Relaxed surfaces of Ca2Mg2ZrHf3O12 (P41)

Miller indices refer to the conventional cell with roughly a = 7.9 Å, c = 15.7 Å. A slab's termination, or an adsorbate's site, needn't be the most stable one. Unless it was free, the lattice is the bulk crystal's, which may come from another functional.

A (100) slab (16 Ca, 24 Hf, 16 Mg, 96 O and 8 Zr atoms), relaxed in r2SCAN:
160
Lattice="7.8505 0 0 0 15.6524 0 0 0 30.7294" pbc="T T F"
Ca 0.006 5.787 7.454
O 1.407 7.513 7.546
O 6.443 7.503 7.538
O 2.522 4.518 7.617
O 5.344 4.507 7.62
Mg 3.938 5.834 7.704
Ca 0.009 9.419 7.723
Mg 3.935 3.017 7.922
O 0.013 11.602 8.685
O 0.005 3.84 8.816
O 2.451 2.015 8.868
O 5.409 2.008 8.892
O 2.136 9.873 8.914
O 5.727 9.872 8.89
O 3.929 7.174 9.122
O 3.933 15.153 9.144
Hf 2.006 7.891 9.371
Hf 5.853 7.888 9.363
Hf 1.858 4.018 9.482
Hf 6.005 4.01 9.489
Zr 2.058 0.164 9.559
Hf 5.795 0.167 9.594
Hf 1.858 11.752 9.593
Zr 5.989 11.76 9.57
O 3.912 11.976 9.859
O 1.574 13.773 9.95
O 6.279 13.797 9.942
O 3.93 4.14 9.987
O 0 8.335 10.021
O 7.838 0.479 10.072
O 1.532 5.932 10.095
O 6.323 5.933 10.091
Ca 3.932 6.142 11.34
Ca 3.908 13.923 11.317
Mg 0.004 14.124 11.295
O 2.527 0.429 11.439
O 5.309 0.431 11.449
O 1.558 3.23 11.449
Mg 0 6.305 11.391
O 5.337 8.237 11.442
Mg 7.849 9.736 11.447
O 1.499 11.129 11.429
O 6.344 11.127 11.427
Mg 0.001 1.965 11.486
Ca 3.925 2.329 11.48
O 6.299 3.239 11.465
O 2.517 8.229 11.451
Ca 3.922 10.063 11.533
O 3.923 12.123 12.791
O 1.471 13.815 12.795
O 6.39 13.82 12.796
O 3.934 4.323 12.852
O 1.402 5.981 12.936
O 6.44 5.962 12.93
O 0 0.707 13.025
O 0.01 8.551 13.026
Hf 1.985 0.079 13.446
Zr 1.937 4.008 13.355
Hf 5.914 4.003 13.359
Hf 2.003 7.933 13.38
Zr 5.844 7.931 13.381
Hf 1.942 11.897 13.411
Hf 5.907 11.902 13.405
Hf 5.865 0.078 13.451
O 3.915 7.231 13.816
O 3.925 15.039 13.812
O 2.496 2.043 13.926
O 5.367 2.051 13.927
O 2.477 9.911 13.884
O 5.369 9.921 13.892
O 7.845 3.678 13.97
O 0 11.571 13.954
Ca 0.005 5.777 15.214
Mg 3.926 5.946 15.34
Ca 0.005 9.655 15.337
Mg 3.919 9.999 15.349
O 5.479 12.5 15.341
Ca 7.845 1.829 15.392
Mg 3.931 2.172 15.381
O 2.372 4.674 15.389
O 5.475 4.658 15.376
O 1.427 7.62 15.364
O 6.433 7.612 15.373
O 2.376 12.484 15.353
Mg 3.925 13.773 15.389
O 1.417 15.438 15.356
O 6.424 15.446 15.366
Ca 7.846 13.603 15.515
O 2.482 2.095 16.837
O 5.373 2.085 16.845
O 0 3.744 16.776
O 2.483 9.877 16.803
O 5.354 9.869 16.803
O 0.005 11.504 16.76
O 3.925 7.212 16.918
O 3.936 15.057 16.914
Zr 2.006 0.105 17.349
Hf 5.847 0.106 17.349
Hf 1.943 4.076 17.325
Hf 5.908 4.071 17.318
Hf 1.986 7.904 17.278
Hf 5.866 7.905 17.283
Hf 1.936 11.829 17.37
Zr 5.914 11.834 17.374
O 7.841 0.725 17.703
O 0 8.533 17.704
O 1.41 13.788 17.799
O 6.448 13.807 17.794
O 3.927 4.297 17.938
O 1.46 5.994 17.934
O 6.379 5.988 17.934
O 3.917 12.149 17.877
Ca 3.929 2.236 19.197
Mg 7.85 9.791 19.244
Ca 3.925 10.155 19.25
O 2.513 0.411 19.288
O 5.333 0.403 19.279
Mg 0.002 1.91 19.282
O 1.506 3.301 19.302
O 6.352 3.303 19.3
O 2.541 8.257 19.281
O 5.323 8.255 19.29
O 1.552 11.065 19.265
O 6.292 11.056 19.281
Mg 0 14.131 19.338
Ca 3.942 6.097 19.412
Mg 7.847 6.298 19.434
Ca 3.919 13.969 19.389
O 1.528 13.759 20.638
O 6.318 13.758 20.634
O 0 0.509 20.708
O 0.013 8.305 20.657
O 3.921 11.967 20.742
O 6.277 5.947 20.78
O 1.572 5.97 20.788
O 3.939 4.15 20.871
Hf 5.993 3.926 21.137
Hf 2.055 7.993 21.135
Zr 1.861 3.934 21.16
Zr 5.793 7.99 21.171
Hf 1.846 11.836 21.24
Hf 5.992 11.844 21.248
Hf 1.997 0.061 21.367
Hf 5.844 0.065 21.358
O 3.918 7.327 21.586
O 3.922 15 21.607
O 2.124 2.045 21.839
O 5.715 2.047 21.816
O 2.442 9.834 21.837
O 5.4 9.841 21.861
O 7.845 11.666 21.914
O 7.838 3.776 22.045
Mg 3.915 10.843 22.808
Ca 7.842 1.593 23.007
Mg 3.912 13.661 23.025
O 2.507 12.333 23.109
O 5.329 12.344 23.113
O 1.408 15.329 23.192
O 6.443 15.339 23.184
Ca 7.845 13.614 23.276

A (100) slab (16 Ca, 24 Hf, 16 Mg, 96 O and 8 Zr atoms), relaxed in r2SCAN with the first 56 atoms held:
160
Lattice="7.8505 0 0 0 15.6524 0 0 0 29.3223" pbc="T T F"
O 3.93 4.303 12.849
O 1.432 5.969 12.885
O 6.406 5.95 12.882
O 3.927 12.129 12.861
O 1.452 13.784 12.892
O 6.406 13.786 12.891
O 0.002 0.755 12.998
O 0.009 8.597 13.007
Hf 1.964 0.091 13.406
Hf 5.889 0.089 13.405
Zr 1.96 4.004 13.405
Hf 5.887 4.004 13.405
Hf 1.962 7.916 13.408
Zr 5.886 7.917 13.409
Hf 1.964 11.828 13.407
Hf 5.889 11.829 13.407
O 3.913 7.234 13.814
O 3.927 15.071 13.806
O 2.488 2.037 13.925
O 5.373 2.045 13.918
O 2.479 9.873 13.925
O 5.366 9.882 13.938
O 7.842 3.697 13.962
O 0.003 11.532 13.956
Ca 7.842 1.829 15.372
Mg 3.934 2.051 15.365
O 2.362 4.684 15.378
O 5.479 4.668 15.368
Ca 0.003 5.742 15.378
Mg 3.923 5.958 15.378
O 1.414 7.618 15.372
O 6.443 7.61 15.378
Ca 0.009 9.655 15.367
Mg 3.917 9.877 15.374
O 2.372 12.494 15.371
O 5.489 12.51 15.361
Ca 7.848 13.568 15.361
Mg 3.927 13.784 15.361
O 1.408 15.436 15.361
O 6.437 15.445 15.367
O 5.372 2.046 16.813
O 2.484 2.056 16.801
O 7.848 3.705 16.783
O 2.477 9.871 16.821
O 5.363 9.863 16.814
O 0.009 11.523 16.777
O 3.923 7.245 16.932
O 3.938 15.061 16.925
Zr 1.965 0.091 17.33
Hf 5.888 0.089 17.331
Hf 1.961 4.003 17.332
Hf 5.886 4.002 17.331
Hf 1.962 7.915 17.334
Hf 5.886 7.917 17.333
Hf 1.963 11.83 17.334
Zr 5.89 11.83 17.334
O 6.328 7.565 7.54
O 1.346 7.688 7.535
O 6.317 15.402 7.539
O 1.326 15.503 7.524
Ca 7.713 1.607 7.641
O 2.582 4.539 7.61
O 5.42 4.489 7.609
Ca 7.725 9.419 7.636
O 2.601 12.348 7.615
O 5.435 12.313 7.602
Mg 4.038 5.836 7.743
Ca 7.817 5.917 7.664
Mg 4.05 13.652 7.743
Ca 7.787 13.738 7.656
Mg 3.975 3.038 7.912
Mg 3.982 10.85 7.922
O 0.034 3.698 8.748
O 0.054 11.514 8.731
O 2.523 2.094 8.939
O 5.451 2.074 8.902
O 5.46 9.887 8.889
O 2.538 9.906 8.98
O 3.909 7.175 9.152
O 3.921 14.987 9.151
Zr 1.997 0.141 9.363
Hf 5.825 0.115 9.438
Hf 5.825 7.935 9.433
Hf 1.997 7.968 9.382
Hf 6.012 4.028 9.549
Hf 1.906 4.053 9.492
Hf 1.912 11.877 9.495
Zr 6.027 11.853 9.556
O 7.825 0.778 9.864
O 7.837 8.589 9.873
O 3.969 4.234 9.993
O 1.424 5.98 9.971
O 6.468 5.973 9.974
O 3.973 12.06 9.997
O 1.427 13.793 9.983
O 6.49 13.811 9.971
O 2.462 0.399 11.447
O 1.56 3.316 11.432
Mg 0.014 6.133 11.449
Ca 3.882 6.192 11.443
O 2.458 8.222 11.445
O 5.308 8.203 11.444
O 1.567 11.152 11.448
Ca 3.869 14.018 11.45
O 5.315 0.375 11.451
Mg 0.035 2 11.455
Ca 3.902 2.255 11.459
O 6.334 3.291 11.462
Mg 0.053 9.824 11.46
Ca 3.891 10.082 11.452
O 6.34 11.102 11.477
Mg 0.024 13.965 11.464
O 7.842 0.77 17.695
O 7.85 8.583 17.703
O 3.925 4.264 17.944
O 1.436 5.968 17.866
O 6.403 5.965 17.865
O 1.442 13.784 17.882
O 6.424 13.801 17.877
O 3.92 12.09 17.953
O 2.525 0.434 19.303
O 5.326 0.43 19.289
Mg 0.002 1.92 19.31
O 1.528 3.267 19.294
O 6.33 3.273 19.294
O 2.529 8.257 19.29
O 5.335 8.259 19.297
Mg -0.001 9.742 19.315
O 1.522 11.098 19.297
O 6.327 11.089 19.315
Ca 3.922 2.292 19.361
Ca 3.927 10.109 19.351
Ca 3.936 6.048 19.478
Mg 7.846 6.219 19.454
Ca 3.921 13.871 19.485
Mg 0.003 14.038 19.473
O 0.001 0.331 20.595
O 0.01 8.17 20.601
O 1.628 5.92 20.717
O 6.221 5.903 20.712
O 1.639 13.735 20.733
O 6.215 13.736 20.729
O 3.938 4.154 20.89
O 3.927 11.977 20.887
Hf 2.046 0.112 21.169
Hf 5.806 0.118 21.158
Zr 1.837 3.894 21.206
Hf 6.003 3.893 21.171
Hf 2.041 7.945 21.156
Zr 5.801 7.948 21.198
Hf 1.848 11.712 21.175
Hf 6.006 11.721 21.183
O 3.916 7.331 21.585
O 3.928 15.173 21.576
O 2.24 1.98 21.748
O 5.611 1.988 21.721
O 2.253 9.815 21.727
O 5.598 9.824 21.759
O 7.84 3.87 21.929
O 0.003 11.682 21.896

A (110) slab (16 Ca, 24 Hf, 16 Mg, 96 O and 8 Zr atoms), relaxed in r2SCAN with the first 64 atoms held:
160
Lattice="11.1023 0 0 0 15.6524 0 0 0 25.4611" pbc="T T F"
Hf 0.002 0.089 11.288
Zr 5.554 0.091 11.288
Mg 2.771 2.045 11.281
O 10.377 2.045 11.286
O 6.295 2.056 11.282
Mg 8.336 2.051 11.292
Hf 0.001 4.004 11.287
Hf 5.551 4.003 11.287
O 0.738 5.95 11.283
Mg 2.779 5.964 11.279
O 4.82 5.96 11.287
Mg 8.319 5.958 11.293
Hf 5.549 7.915 11.289
Zr 11.099 7.917 11.289
Mg 2.78 9.871 11.296
O 6.276 9.871 11.291
Mg 8.318 9.877 11.285
O 10.358 9.882 11.295
Hf 0.001 11.829 11.29
Hf 5.55 11.83 11.29
O 0.732 13.786 11.29
Mg 2.772 13.79 11.298
O 4.814 13.776 11.294
Mg 8.334 13.784 11.284
O 1.678 0.755 12.388
O 3.884 3.321 12.379
O 9.426 4.668 12.386
O 7.22 7.245 12.392
O 1.676 8.597 12.4
O 3.879 11.158 12.395
O 9.438 12.51 12.388
O 7.236 15.061 12.397
O 4.554 0.39 13.074
O 0.989 3.697 13.062
O 6.552 4.303 13.061
O 10.101 7.61 13.075
O 4.548 8.216 13.063
O 1.002 11.532 13.066
O 6.541 12.13 13.067
O 10.104 15.445 13.062
O 8.329 2.046 13.332
O 2.769 5.969 13.32
O 8.322 9.863 13.326
O 2.778 13.784 13.339
Hf 2.777 0.091 14.065
Hf 8.328 0.089 14.063
Ca 11.094 1.829 14.06
Ca 5.555 2.263 14.069
Zr 2.775 4.004 14.061
Hf 8.326 4.002 14.062
Ca 11.098 5.742 14.072
Ca 5.556 6.176 14.06
Hf 2.774 7.916 14.065
Hf 8.325 7.917 14.063
Ca 0.008 9.655 14.068
Ca 5.547 10.089 14.059
Hf 2.776 11.828 14.066
Zr 8.327 11.83 14.067
Ca 0.004 13.568 14.056
Ca 5.546 14.002 14.068
O 2.781 2.037 14.802
O 8.324 5.958 14.789
O 2.774 9.873 14.796
O 8.333 13.795 14.808
O 10.093 0.33 7.573
O 6.581 3.64 7.568
O 1.01 4.214 7.58
O 4.578 7.68 7.602
O 10.131 8.129 7.6
O 6.61 11.524 7.568
O 1.033 12.142 7.556
O 4.503 15.382 7.576
O 2.904 2.043 7.926
O 8.14 5.988 7.889
O 2.62 9.836 7.904
O 8.25 13.79 7.946
Ca 0.128 9.968 8.339
Ca 5.688 13.646 8.333
Ca 5.418 1.899 8.354
Ca 11.076 2.185 8.432
Ca 5.666 5.852 8.363
Ca 11.095 13.934 8.427
Ca 0.086 6.09 8.46
Ca 5.62 9.725 8.46
Hf 8.502 0.032 8.623
Hf 2.935 0.13 8.626
Hf 2.615 3.92 8.613
Zr 8.157 4.063 8.591
Hf 8.518 7.833 8.617
Hf 2.969 7.987 8.618
Zr 2.614 11.771 8.595
Hf 8.187 11.882 8.625
O 2.71 5.965 9.115
O 8.301 9.849 9.15
O 8.427 2.043 9.176
O 2.702 13.793 9.203
O 0.986 0.357 9.478
O 4.565 3.8 9.47
O 10.123 4.28 9.481
O 6.562 7.682 9.512
O 1.013 8.149 9.502
O 4.586 11.587 9.461
O 10.13 12.059 9.463
O 6.54 15.54 9.452
O 9.424 7.192 10.244
O 3.852 0.76 10.259
O 1.684 3.316 10.253
O 7.236 4.675 10.262
O 3.875 8.613 10.256
O 1.686 11.148 10.267
O 7.26 12.477 10.274
O 9.43 15.047 10.254
O 6.491 0.33 15.011
O 4.627 4.244 15.014
O 6.493 8.158 15.017
O 4.61 12.072 15.018
O 10.118 3.731 15.059
O 0.983 7.644 15.06
O 10.131 11.553 15.062
O 0.988 15.469 15.058
O 9.454 0.713 15.706
O 7.164 3.214 15.695
O 1.639 4.628 15.719
O 3.937 7.12 15.69
O 9.454 8.53 15.717
O 7.15 11.035 15.714
O 1.654 12.435 15.725
O 3.944 14.959 15.704
Hf 5.66 0.094 16.77
Mg 8.314 1.944 16.832
Mg 2.808 2.553 16.826
Hf 5.459 4.005 16.772
Mg 2.789 5.857 16.838
Mg 8.309 6.445 16.815
Zr 5.648 7.923 16.797
Mg 8.313 9.764 16.837
Mg 2.786 10.386 16.818
Hf 5.446 11.836 16.775
Mg 2.799 13.679 16.831
Mg 8.309 14.281 16.827
Zr 0.287 0.077 16.906
O 4.854 1.935 16.946
Hf 10.823 3.987 16.881
Hf 0.282 7.897 16.88
O 4.833 9.773 16.95
Hf 10.82 11.806 16.887
O 6.255 13.677 16.941
O 0.818 2.168 17.037
O 6.281 5.83 16.954
O 10.307 6.055 17.016
O 0.796 9.965 17.021
O 10.301 13.865 17.036
O 7.432 0.34 17.593
O 3.684 4.26 17.591
O 7.432 8.16 17.601
O 3.678 12.089 17.604
O 9.327 3.279 17.773
O 1.78 7.199 17.773
O 9.323 11.1 17.775
O 1.786 15.019 17.781

A (001) slab (8 Ca, 12 Hf, 8 Mg, 48 O and 4 Zr atoms), relaxed in r2SCAN with the first 31 atoms held:
80
Lattice="7.8505 0 0 0 7.8505 0 0 0 29.6142" pbc="T T F"
O 1.408 0.009 11.798
O 6.437 0.003 11.807
Hf 1.964 1.963 12.106
Hf 5.889 1.964 12.104
Zr 1.965 5.89 12.106
Hf 5.888 5.889 12.104
O 2.52 3.92 12.405
O 5.342 3.927 12.405
O 0.002 2.372 12.77
O 7.842 5.489 12.785
Ca 7.842 7.848 13.844
Mg 3.934 0.004 14.066
O 2.488 1.445 14.052
O 5.373 1.452 14.06
Mg 7.842 3.927 14.06
O 2.484 6.419 14.071
O 5.372 6.406 14.061
Ca 3.931 3.924 14.278
O 1.555 3.938 15.336
O 6.288 3.927 15.347
O 7.842 1.408 15.711
O 7.848 6.437 15.72
Zr 1.96 1.965 16.019
Hf 5.887 1.964 16.019
Hf 1.961 5.888 16.017
Hf 5.886 5.889 16.017
O 3.93 2.52 16.318
O 3.924 5.342 16.318
O 5.479 0.002 16.683
O 2.362 7.842 16.699
Ca 0.003 7.842 17.757
O 1.773 3.922 7.6
O 6.073 3.91 7.577
O 0 1.515 7.914
O 0.007 6.343 7.882
Zr 5.949 5.779 8.243
Hf 1.904 2.06 8.286
Hf 5.945 2.051 8.285
Hf 1.905 5.784 8.273
O 3.924 2.212 8.595
O 3.92 5.639 8.594
O 5.623 0.009 8.774
O 2.227 7.849 8.773
Ca 7.847 7.832 9.816
Mg 3.927 0 9.894
O 1.429 5.334 10.141
O 1.441 2.523 10.157
O 6.405 2.526 10.154
Mg 7.848 3.924 10.202
O 6.421 5.339 10.153
Ca 3.933 3.923 10.307
O 3.927 1.561 11.423
O 3.936 6.294 11.416
Mg 3.957 0.016 17.931
Mg 7.796 3.891 17.871
O 1.376 2.44 17.997
O 6.312 2.521 17.962
O 1.394 5.337 17.965
O 6.354 5.356 17.98
Ca 4.237 3.901 18.13
O 3.921 1.576 19.205
O 3.936 6.272 19.194
O 1.418 7.825 19.552
O 6.463 0.016 19.651
Hf 2.045 5.944 19.829
Hf 2.067 1.883 19.924
Hf 5.9 5.967 20.017
Zr 5.834 1.921 20.155
O 5.333 3.963 20.294
O 2.281 3.907 20.455
O 0.001 5.622 20.643
O 7.844 2.245 20.705
Mg 0.492 3.943 21.324
Ca 0.348 7.843 21.628
O 2.283 1.255 21.821
O 2.427 6.27 21.828
O 5.181 1.457 21.919
O 5.201 6.288 21.868
Ca 3.95 4.42 21.994
Mg 3.834 7.814 21.981

A (102) slab (16 Ca, 24 Hf, 16 Mg, 96 O and 8 Zr atoms), relaxed in r2SCAN with the first 64 atoms held:
160
Lattice="7.8505 0 0 0 22.1702 0 0 0 25.5342" pbc="T T F"
O 3.938 9.531 10.687
O 3.923 20.619 10.7
Ca 0.009 1.259 11.302
O 3.927 4.78 11.285
Ca 7.842 12.34 11.306
O 3.93 15.874 11.277
Mg 3.917 1.411 11.464
Hf 1.964 4.181 11.458
Hf 5.889 4.181 11.458
Mg 0.004 6.95 11.467
Zr 1.965 9.727 11.457
Hf 5.888 9.725 11.457
Mg 3.934 12.502 11.458
Zr 1.96 15.269 11.457
Hf 5.887 15.268 11.457
Mg 7.846 18.047 11.455
Hf 1.962 20.807 11.458
Hf 5.886 20.81 11.459
O 0.003 3.583 11.634
Ca 3.924 7.102 11.616
O 7.842 14.657 11.633
Ca 3.926 18.195 11.607
O 7.842 9.922 12.222
O 7.849 20.989 12.218
O 2.477 0.381 12.482
O 5.363 0.381 12.471
O 1.452 5.926 12.479
O 6.406 5.928 12.479
O 2.484 11.488 12.475
O 5.372 11.473 12.477
O 1.432 17.024 12.482
O 6.406 17.014 12.466
O 2.52 8.543 13.06
O 5.342 8.547 13.055
O 2.508 19.63 13.057
O 5.331 19.635 13.053
O 2.372 3.26 13.316
O 5.489 3.278 13.319
O 5.479 14.348 13.313
O 2.362 14.351 13.332
O 0.009 1.579 13.62
O 7.848 12.665 13.631
O 3.927 6.188 14.036
O 3.913 17.26 14.034
Ca 7.848 4.026 14.069
Ca 0.003 15.098 14.081
Hf 1.963 1.401 14.231
Zr 5.89 1.401 14.231
Mg 3.927 4.178 14.222
Hf 1.964 6.945 14.229
Hf 5.889 6.945 14.227
Mg 7.842 9.716 14.227
Hf 1.961 12.487 14.228
Hf 5.886 12.487 14.228
Mg 3.923 15.251 14.234
Hf 1.962 18.028 14.229
Zr 5.886 18.028 14.232
Mg 0.009 20.798 14.229
O 0.002 7.704 14.411
Ca 3.931 9.868 14.383
O 0.009 18.793 14.429
Ca 3.919 20.954 14.382
O 3.92 1.219 14.835
O 3.924 12.312 14.827
O 5.511 3.108 7.686
O 2.32 14.199 7.695
O 2.016 3.212 7.806
O 5.844 14.293 7.798
O 0.041 7.021 8.017
O 5.636 8.832 7.987
O 2.264 8.851 7.989
O 7.82 18.118 8.047
O 2.207 19.908 7.992
O 5.585 19.932 7.986
O 3.857 0.638 8.443
Ca 0.024 9.542 8.546
O 3.972 11.741 8.454
Ca 7.829 20.623 8.544
Mg 3.948 9.723 8.597
Mg 3.891 20.793 8.596
Zr 5.757 1.555 8.726
Mg 0.161 4.004 8.7
Zr 5.971 7.041 8.711
Hf 1.928 7.077 8.731
Hf 2.088 12.644 8.746
Mg 7.705 15.084 8.677
Ca 3.962 15.337 8.729
Hf 1.878 18.128 8.736
Hf 5.922 18.163 8.738
Hf 2.024 1.535 8.761
Ca 3.879 4.248 8.756
O 3.933 6.536 8.765
Hf 5.825 12.623 8.759
O 3.904 17.634 8.784
O 7.813 1.961 8.935
O 0.045 13.035 8.936
O 6.37 5.059 9.613
O 1.482 16.16 9.599
O 1.568 5.135 9.666
O 6.288 16.217 9.658
O 1.44 10.861 9.839
O 6.447 10.881 9.851
O 6.42 21.936 9.857
O 1.403 21.966 9.857
O 2.487 2.402 10.473
O 5.314 2.42 10.48
O 1.478 7.895 10.485
O 6.392 7.908 10.49
O 2.538 13.494 10.467
O 5.365 13.488 10.469
O 1.478 18.981 10.492
O 6.364 18.991 10.49
O 1.563 10.583 15.085
O 6.28 10.585 15.09
O 6.285 21.642 15.089
O 1.57 21.664 15.092
O 1.393 5.317 15.365
O 6.435 5.305 15.358
O 1.404 16.389 15.36
O 6.452 16.379 15.368
O 1.509 2.462 15.902
O 6.391 2.492 15.881
O 2.48 8.004 15.947
O 1.503 13.554 15.903
O 6.352 13.56 15.891
O 5.461 7.993 15.981
O 2.437 19.08 15.972
O 5.422 19.073 15.994
O 3.945 3.782 16.604
O 3.925 14.886 16.588
Ca 7.73 6.907 16.928
Hf 6.003 9.927 16.941
Ca 7.833 17.985 16.949
Hf 1.851 20.978 16.932
Hf 5.994 20.992 16.936
Zr 1.901 4.322 17
Hf 5.947 4.29 16.967
Zr 1.855 9.896 16.953
O 3.949 10.118 17.021
Hf 1.903 15.394 16.968
Hf 5.95 15.384 16.974
O 3.923 21.19 17.011
Ca 3.889 1.363 17.14
Mg 3.956 6.963 17.055
Ca 3.927 12.465 17.124
Mg 3.927 18.033 17.08
Mg 0.009 1.725 17.175
Mg 0.005 12.826 17.17
O 7.836 9.098 17.367
O 7.847 20.19 17.352
O 6.178 0.577 17.739
O 7.838 3.882 17.724
O 0.003 14.972 17.699
O 1.662 0.552 17.762
O 2.348 5.995 17.847
O 5.591 5.992 17.834
O 1.678 11.65 17.76
O 6.207 11.669 17.758
O 2.293 17.071 17.846
O 5.562 17.063 17.849
